Relaxed structures: amorphous Ti56Ta37Lu7 oxide

A learned potential made each cell by melting and quenching, and DFT then relaxed it at 0 K.

A cell of the glass, with its volume free (Lu2O69Ta12Ti18), relaxed in r2SCAN+rVV10:
101
Lattice="10.7534 0 0 0 10.7534 0 0 0 10.7534" pbc="T T T"
Ti 5.336 5.267 0.222
O 6.935 6.526 0.19
O 9.351 7.115 0.445
Ta 5.647 8.403 0.388
O 6.427 1.656 0.521
O 1.354 8.652 0.645
O 7.632 8.967 0.615
O 2.468 2.914 0.751
Lu 4.428 0.868 1.034
O 0.09 4.183 1.009
Ta 7.611 0.204 1.144
O 8.954 1.899 1.134
O 3.759 8.628 1.118
Ti 9.128 3.724 1.228
Ti 10.269 8.761 1.15
Ti 1.774 4.9 1.365
O 3.791 5.2 1.411
O 5.995 4.347 1.622
O 9.528 10.409 1.654
Ta 7.84 6.968 1.949
O 5.927 10.312 2.011
O 8.341 5.154 2.179
O 6.049 7.674 2.156
O 2.814 0.165 2.323
O 1.15 6.291 2.41
Ti 2.404 9.163 2.356
O 0.747 1.68 2.592
O 9.434 7.832 2.686
O 4.387 2.251 2.777
O 0.569 9.142 2.853
O 7.749 0.791 3.002
Ta 9.743 1.317 3.032
Ta 4.613 4.234 2.967
O 2.516 3.916 3.147
Ti 2.472 2.043 3.159
O 9.267 3.162 3.248
Ta 0.437 7.373 3.789
O 2.483 8.024 3.811
O 7.537 6.543 3.924
Ti 6.3 10.638 4.03
O 6.397 3.833 4.062
O 10.112 5.632 4.145
Ti 8.588 4.801 4.181
O 4.477 5.615 4.17
O 4.589 10.118 4.426
O 7.384 9.293 4.493
O 10.018 0.627 4.744
O 2.595 1.394 4.815
O 6.457 1.211 5.282
Ti 7.823 7.738 5.283
O 9.798 8.04 5.277
Lu 3.291 6.62 5.535
O 1.131 6.795 5.531
Ti 6.465 2.978 5.606
Ti 3.241 10.596 5.552
O 8.381 3.566 5.697
O 1.482 9.899 5.858
O 4.696 3.227 6.142
O 8.513 6.051 6.188
O 6.325 7.635 6.321
Ti 0.139 0.511 6.383
O 3.581 8.542 6.521
O 0.714 2.208 6.659
O 2.626 4.828 6.73
Ta 10.358 6.908 6.794
O 10.526 4.986 7.164
O 3.416 0.317 7.29
Ti 1.255 3.746 7.44
O 6.536 4.269 7.399
O 9.45 0.31 7.459
Ta 8.411 4.495 7.47
O 4.523 6.192 7.502
Ti 5.224 8.073 7.606
O 5.617 9.862 7.624
Ta 4.355 4.273 7.674
Ti 2.043 9.11 7.657
O 9.061 8.058 7.775
O 0.949 7.667 7.946
O 0.94 10.467 8.202
O 8.696 2.799 8.309
O 2.957 3.039 8.379
Ti 4.761 0.307 8.616
O 5.87 1.801 8.555
O 8.565 5.83 8.86
O 3.205 8.702 9.047
O 0.719 3.532 9.149
Ti 10.069 0.009 9.162
O 6.54 8.093 9.159
Ta 8.376 7.62 9.525
Ta 7.391 2.254 9.624
O 5.026 4.237 9.559
O 8.242 0.541 9.901
O 3.326 0.893 9.896
Ta 1.882 2.196 9.926
O 9.804 9.121 9.963
O 0.366 1.089 10.234
O 5.347 10.144 10.286
O 4.55 6.958 10.361
Ti 2.719 7.643 10.498
O 7.885 3.836 10.554
O 1.965 6.007 10.592

A cell of the glass, with its volume free (Lu2O69Ta12Ti18), relaxed in r2SCAN+rVV10:
101
Lattice="10.9391 0 0 0 10.9391 0 0 0 10.9391" pbc="T T T"
O 3.377 2.028 0.152
O 1.374 9.334 0.441
O 1.821 6.567 0.705
Ta 3.872 6.632 0.668
O 5.739 6.3 0.811
O 1.116 3.818 0.992
O 8.284 8.494 1.001
Ta 0.125 10.762 0.966
O 7.947 4.111 1.114
Ta 0.286 5.515 1.476
Ta 5.635 4.463 1.613
O 4.281 10.569 1.571
O 1.638 0.852 1.804
O 3.897 5.042 1.92
Ti 1.615 8.164 1.986
Ta 3.621 1.619 2.065
O 5.211 2.636 2.113
O 9.365 6.178 2.108
O 10.113 1.011 2.189
O 3.513 7.986 2.15
O 10.579 9.201 2.266
Ti 8.839 7.912 2.551
Ti 0.785 2.451 2.666
O 10.51 4.058 2.708
Ta 8.614 4.234 2.941
O 0.794 6.8 2.88
O 2.537 2.836 3.005
O 6.678 4.834 3.228
O 8.259 2.497 3.331
O 1.908 9.335 3.436
Ti 3.876 9.686 3.492
O 7.34 7.454 3.578
O 7.981 10.167 3.619
Ti 8.945 0.702 3.711
O 4.042 0.653 3.755
O 5.502 9.226 3.856
O 0.221 2.305 4.339
O 9.723 8.01 4.429
Ti 0.237 9.223 4.37
O 8.901 5.22 4.619
O 10.496 10.851 4.617
Ti 6.707 5.816 4.911
O 5.118 6.382 5.131
Ta 7.032 8.84 5.069
O 3.488 9.928 5.417
O 8.761 1.301 5.501
Ti 9.511 6.599 5.624
Ti 4.488 0.668 5.746
O 4.235 2.478 5.732
O 0.348 6.229 5.792
O 6.264 0.413 6.027
Ti 10.735 1.481 5.962
O 7.664 7.106 5.972
O 0.973 8.988 5.96
O 1.847 3.827 6.128
O 7.021 4.415 6.2
O 8.391 9.64 6.21
O 1.376 0.81 6.341
O 5.801 8.805 6.428
O 10.088 3.282 6.668
Ti 0.433 4.703 6.766
Ti 2.131 10.088 6.871
Ta 7.932 0.334 7.034
Ti 3.346 3.346 7.023
Lu 4.473 7.294 7.004
Ta 8.293 3.849 7.42
O 4.033 5.031 7.392
O 9.427 5.644 7.445
O 3.73 0.51 7.473
O 9.855 0.838 7.715
O 7.569 2.159 7.794
O 2.974 8.583 7.862
O 4.814 2.909 8.462
O 0.753 5.011 8.504
O 5.699 6.583 8.544
O 1.128 10.153 8.477
O 2.302 2.573 8.585
O 7.991 10.544 8.837
O 7.306 4.53 8.944
Ta 5.224 4.871 8.998
Ti 10.298 6.452 9.107
O 0.671 7.596 9.218
Ta 3.793 1.45 9.29
O 8.871 7.625 9.317
O 9.446 3.13 9.397
Ti 1.974 8.925 9.405
Ti 9.375 0.964 9.556
Lu 0.728 3.327 9.894
O 3.162 10.568 9.854
O 5.428 0.602 9.971
O 3.771 5.38 10.112
Ti 8.169 9.025 10.166
Ti 7.767 3.282 10.429
O 3.778 8.226 10.448
O 6.339 9.025 10.386
O 0.112 1.262 10.485
O 7.982 1.554 10.693
O 5.845 3.79 10.72
O 10.378 5.527 10.712
O 9.638 10.262 10.663
Ta 4.77 9.952 10.776

A cell of the glass, with its volume free (Lu2O69Ta12Ti18), relaxed in r2SCAN+rVV10:
101
Lattice="10.6032 0 0 0 10.6032 0 0 0 10.6032" pbc="T T T"
Ti 3.662 0.853 0.092
O 6.651 3.6 0.122
O 7.141 6.318 0.23
Ta 0.574 9.779 0.196
O 5.21 1.782 0.319
O 4.274 9.834 0.551
O 0.047 2.323 0.741
O 2.035 8.53 0.653
O 7.664 1.141 0.812
O 9.382 10.108 0.925
O 0.085 5.229 1.003
Ti 3.308 4.021 1.107
O 5.091 5.439 1.387
O 2.674 5.81 1.451
O 2.825 1.721 1.553
Ta 6.493 2.562 1.781
O 8.564 7.254 1.813
O 1.115 10.445 1.952
Ti 6.987 6.093 2.187
O 4.726 3.197 2.399
O 7.283 4.346 2.409
O 0.428 7.576 2.393
O 5.655 7.57 2.416
Ta 0.817 2.214 2.505
Ti 8.568 0.229 2.564
O 5.369 0.898 2.7
O 2.112 3.815 2.653
Ti 0.825 5.409 2.706
Ta 4.002 6.476 2.695
Ti 1.67 8.798 2.713
O 7.136 9.721 2.67
O 3.513 8.371 2.795
O 7.715 1.894 3.106
O 10.42 3.775 3.132
Ta 5.248 9.525 3.082
O 10.03 1.36 3.417
Ti 3.807 1.789 3.384
O 9.636 9.518 3.463
Ta 9.282 7.638 3.583
O 2.337 6.337 3.881
O 3.589 10.535 3.898
O 4.762 5.359 4.006
O 7.544 6.656 3.999
O 1.924 1.628 4.08
O 10.248 6.084 4.059
Lu 8.971 3.008 4.633
O 1.502 8.95 4.571
O 5.61 9.088 4.795
O 6.831 3.574 4.97
Ti 1.97 0.025 5.07
O 4.243 2.52 5.073
O 8.686 8.339 5.413
O 8.311 0.886 5.504
Ta 5.251 4.25 5.512
Ti 2.517 6.662 5.721
O 0.111 3.813 5.919
Ti 7.299 6.942 5.925
O 0.334 0.314 6.119
O 3.723 7.874 6.205
O 3.083 4.984 6.292
O 5.856 5.825 6.297
Ti 9.382 9.851 6.277
O 2.947 0.135 6.613
O 5.598 0.461 6.612
O 8.505 5.835 6.594
O 0.977 6.393 6.654
Ti 5.06 9.102 6.712
Ta 7.248 1.469 6.961
Ti 4.047 1.697 6.971
O 2.463 2.637 7.021
O 8.262 3.107 7.083
Ta 1.324 4.267 7.148
O 6.532 8.214 7.104
O 5.527 2.933 7.266
O 10.253 8.709 7.441
O 8.324 10.563 7.723
Lu 1.233 0.988 7.995
Ti 8.243 4.745 8.112
Ti 0.266 7.249 8.339
O 4.38 9.392 8.439
O 0.538 2.914 8.475
O 6.533 4.871 8.621
O 1.966 7.92 8.712
O 0.741 5.319 8.79
O 4.021 1.579 8.855
O 8.994 6.557 8.947
O 7.035 1.492 8.964
O 10.201 0.291 9.384
Ti 5.586 2.855 9.373
O 8.995 3.983 9.595
O 4.352 4.187 9.847
Ta 3.417 8.526 9.777
O 2.095 10.601 9.772
Ta 8.297 0.184 9.851
O 4.498 7.025 9.882
O 7.63 9.047 9.915
Ti 5.589 5.567 10.112
O 10.366 8.138 10.148
Ta 0.174 3.922 10.21
Ti 8.557 7.509 10.429
O 2.125 3.616 10.491

A cell of the glass, with its volume free (Lu3O68Ta11Ti18), relaxed in r2SCAN+rVV10:
100
Lattice="10.7332 0 0 0 10.7332 0 0 0 10.7332" pbc="T T T"
O 8.648 4.096 0.035
Ti 1.197 9.062 0.082
O 2.676 10.32 0.185
O 9.549 1.885 0.366
O 4.041 2.85 0.799
O 7.381 8.934 0.801
Ti 7.507 5.212 0.92
O 5.731 4.879 1.242
O 10.613 10.048 1.359
O 8.597 6.646 1.483
O 0.299 4.256 1.587
O 1.795 8.449 1.842
O 4.088 7.266 1.879
Ta 9.781 0.838 2.019
O 5.136 10.191 2.131
O 8.005 0.414 2.305
Ti 4.833 3.475 2.27
Ti 3.617 9.072 2.378
O 0.836 1.822 2.464
O 7.907 4.689 2.878
O 3.808 4.738 2.971
O 6.348 2.339 3.088
O 2.35 10.434 3.14
O 10.383 7.629 3.244
Ti 6.478 10.614 3.248
Ti 0.254 3.652 3.306
Ti 9.103 6.355 3.312
Ti 0.689 9.159 3.256
O 3.89 2.086 3.368
O 9.434 2.504 3.464
Ti 2.181 1.397 3.656
Ta 3.812 6.461 3.843
O 10.134 10.591 3.791
O 7.009 9.071 3.947
Ti 7.712 3.265 3.976
O 3.761 8.446 4.014
O 10.277 5.146 4.124
O 5.796 6.643 4.14
O 2.038 6.336 4.278
O 1.63 3.285 4.45
O 5.673 0.384 4.949
O 5.833 3.844 4.905
O 8.534 6.99 4.914
Ti 5.003 2.076 4.966
O 1.116 8.842 4.995
O 1.21 0.866 5.248
Ti 9.848 0.924 5.339
O 8.059 1.232 5.255
Ta 6.732 7.727 5.322
Lu 0.387 6.822 5.494
O 8.183 3.981 5.682
O 3.451 1.97 5.872
O 3.993 5.804 5.853
O 10.428 2.669 6.178
O 5.25 8.507 6.337
Ta 1.714 2.562 6.436
O 7.735 9.092 6.596
O 6.007 2.184 6.726
Ta 6.442 4.406 6.697
O 6.717 6.221 6.692
O 9.883 10.551 6.747
Ti 6.932 0.685 6.79
Lu 1.283 9.979 6.86
Ti 9.434 3.928 7.199
O 10.254 5.485 7.201
O 1.78 6.587 7.396
O 0.003 8.232 7.35
O 2.238 4.014 7.464
Ta 3.395 5.631 7.587
O 1.514 1.291 7.766
O 4.911 4.202 7.845
Ti 9.031 9.002 7.764
O 3.118 9.858 7.969
O 8.05 1.331 8.074
O 7.724 3.953 8.108
Ta 4.707 8.983 8.085
O 6.016 10.399 8.211
O 4.403 7.06 8.449
O 8.991 7.231 8.693
O 9.889 3.029 8.835
Ta 0.275 6.856 8.861
O 3.782 1.679 9.057
O 8.269 9.469 9.384
O 0.744 10.232 9.353
Ti 2.158 0.728 9.597
Ta 8.014 2.438 9.647
Ta 4.418 3.27 9.712
O 3.57 5.014 9.745
O 0.488 5.169 9.715
O 1.829 7.722 9.694
O 6.272 3.237 9.933
O 5.174 8.842 10.024
Ti 6.687 10.009 10.264
O 1.46 2.337 10.357
O 6.997 6.475 10.352
O 7.115 1.002 10.552
Ta 0.058 3.529 10.569
Ti 8.449 7.773 10.56
O 10.348 7.814 10.564
Lu 4.802 6.66 10.673

A cell of the glass, with its volume free (Lu2O69Ta12Ti18), relaxed in r2SCAN+rVV10:
101
Lattice="10.8088 0 0 0 10.8088 0 0 0 10.8088" pbc="T T T"
Ti 7.608 5.073 0.345
O 1.426 2.55 0.527
O 1.723 5.504 0.467
O 9.25 2.033 0.553
O 3.954 3.883 0.613
O 4.39 6.979 0.642
Ta 4.129 0.047 0.706
O 0.13 0.088 0.824
O 8.212 6.706 0.958
Ti 2.278 4.019 1.305
Ta 8.001 8.68 1.315
Lu 10.508 6.406 1.548
Ti 2.916 7.676 1.467
O 9.904 8.587 1.617
O 5.742 0.178 1.654
O 7.761 3.932 1.809
O 3.504 9.345 1.761
O 10.712 4.208 1.931
O 3.232 1.15 1.952
Ta 9.476 2.892 2.254
O 8.229 10.4 2.256
O 6.512 8.341 2.437
O 1.512 7.041 2.58
Ta 10.404 10.377 2.578
O 6.264 5.567 2.922
O 2.636 4.639 3.028
O 10.209 1.406 3.126
Ti 6.696 0.284 3.23
O 7.377 1.95 3.317
O 1.305 10.221 3.266
O 3.871 7.098 3.544
Ti 2.894 0.337 3.614
Ta 6.796 3.859 3.64
Ti 5.717 7.137 3.596
O 5.047 3.293 3.767
O 9.676 6.6 3.793
O 8.963 3.822 3.945
Ti 2.26 6.083 4.022
O 9.612 9.433 4.116
O 4.773 0.866 4.249
O 2.462 1.866 4.432
O 0.779 5.07 4.753
O 6.498 10.065 4.776
O 1.181 7.833 4.996
O 3.351 9.831 5.011
Ta 10.172 7.983 5.139
Ta 9.828 5.014 5.213
O 6.47 7.193 5.22
Ta 4.067 2.48 5.329
O 7.214 4.571 5.378
Ti 5.011 10.31 5.816
O 4.571 4.309 5.966
O 6.038 2.354 6.09
O 2.808 6.194 6.063
O 8.551 0.797 6.168
O 9.591 6.542 6.317
Lu 2.691 8.355 6.467
O 2.468 3.311 6.551
O 10.163 3.718 6.609
O 3.876 1.071 6.731
O 0.4 1.172 6.703
O 4.86 8.656 6.692
O 10.16 9.25 6.689
Ta 6.324 4.411 7.093
Ti 6.469 7.445 7.069
Ti 7.206 1.427 7.16
Ta 9.864 0.098 7.421
Ta 3.272 4.973 7.396
Ta 0.778 2.904 7.574
O 7.409 5.873 7.571
O 5.068 5.96 7.585
O 7.487 8.869 7.564
O 5.928 0.157 7.664
O 7.49 3.126 8.022
O 2.683 9.889 8.024
O 1.39 4.698 8.32
O 1.326 7.764 8.254
O 4.685 3.647 8.393
Ti 3.53 0.66 8.556
O 8.346 0.757 8.704
O 2.082 1.781 8.703
Ti 6.503 9.606 8.992
O 10.466 2.319 9.058
O 3.23 6.102 9.073
O 5.888 7.828 9.08
O 0.071 10.397 9.069
Ti 1.497 9.266 9.344
Ti 1.194 6.3 9.536
Ti 8.457 2.488 9.774
Ti 4.871 6.52 9.78
O 4.83 10.031 9.813
O 4.316 1.567 10.123
O 8.785 4.358 10.096
Ti 5.078 3.238 10.161
O 6.018 5.128 10.197
O 10.446 6.564 10.169
O 2.37 10.741 10.35
Ti 0.801 1.22 10.369
O 6.78 2.614 10.508
O 7.596 9.411 10.48
O 1.867 8.044 10.762

A cell of the glass, with its volume free (Lu2O69Ta12Ti18), relaxed in r2SCAN+rVV10:
101
Lattice="10.9514 0 0 0 10.9514 0 0 0 10.9514" pbc="T T T"
O 2.095 7.699 0.007
O 8.682 9.411 0.014
Ta 9.848 0.166 0.246
O 6.119 10.737 0.324
O 0.589 9.907 0.365
Ti 4.394 0.292 0.604
Ta 0.59 5.916 0.74
O 4.511 6.162 0.721
O 2.654 1.503 0.798
O 8.117 6.71 0.856
Ta 4.264 8.03 0.867
O 3.327 9.826 1.097
O 5.165 3.861 1.217
O 2.127 5.052 1.163
O 10.252 4.963 1.759
Ti 1.502 8.754 1.935
O 9.401 0.48 2.028
O 0.349 7.414 2.017
O 5.677 8.394 2.049
O 4.66 1.205 2.233
O 2.996 7.656 2.448
Ti 8.538 6.032 2.511
Ti 2.703 1.805 2.565
Ti 5.463 2.817 2.63
O 7.256 4.816 2.719
Lu 3.524 5.467 2.734
O 7.153 2.129 2.825
O 0.872 2.057 3.126
O 0.705 9.829 3.139
O 3.587 3.273 3.19
O 9.371 2.696 3.498
Ti 10.762 3.926 3.541
O 7.938 7.478 3.468
O 7.244 10.283 3.508
Ta 8.361 0.778 3.648
O 1.486 4.93 3.602
O 2.584 0.351 3.775
Ta 6.404 8.52 3.864
Ti 0.619 0.438 4.08
O 9.281 5.086 4.09
Ta 7.837 3.712 4.281
O 5.817 3.676 4.371
O 4.844 9.669 4.544
O 5.273 7.102 4.555
O 9.838 0.173 4.762
O 4.505 1.408 5.018
O 3.667 5.172 5.059
O 7.842 1.858 5.26
O 0.105 3.756 5.327
O 0.61 6.667 5.292
Ta 3.586 10.653 5.362
Ti 4.295 3.119 5.466
Ta 1.736 5.052 5.523
O 2.406 3.088 5.66
O 7.129 8.839 5.721
O 2.252 9.184 5.706
O 1.09 0.665 5.944
O 7.842 4.112 6.183
Ti 4.585 6.66 6.21
Ti 1.147 7.937 6.384
O 10.379 8.907 6.532
Ti 1 2.464 6.815
O 2.597 6.466 6.808
O 8.454 6.701 6.812
O 5.847 5.738 6.999
Ta 8.433 8.567 6.961
Ti 8.262 2.377 7.144
Ti 10.364 10.863 7.082
O 3.989 0.095 7.205
O 10.137 1.811 7.233
O 4.569 2.908 7.201
O 4.555 8.244 7.227
O 8.645 10.62 7.248
O 1.11 4.455 7.383
O 6.776 1.739 7.85
Ta 7.608 5.288 7.923
O 1.854 2.047 8.25
Ti 5.046 1.536 8.345
O 0.878 7.425 8.261
O 8.446 3.667 8.432
Ti 4.394 9.509 8.497
Ti 1.754 5.628 8.587
O 5.99 10.478 8.595
O 7.842 8.58 8.791
O 0.001 10.32 8.843
O 2.486 9.558 9.009
O 8.686 6.137 9.211
O 3.368 5.153 9.301
O 6.303 5.234 9.464
O 3.999 0.474 9.743
Ta 0.965 8.702 9.726
O 4.966 2.793 9.767
Lu 1.79 0.767 9.878
O 0.62 5.232 9.9
Ti 7.284 10.316 9.927
O 8.417 0.764 10.047
O 4.798 8.525 10.077
Ta 4.851 4.575 10.344
Ti 8.708 7.535 10.354
O 10.523 7.494 10.534
O 10.948 1.541 10.754
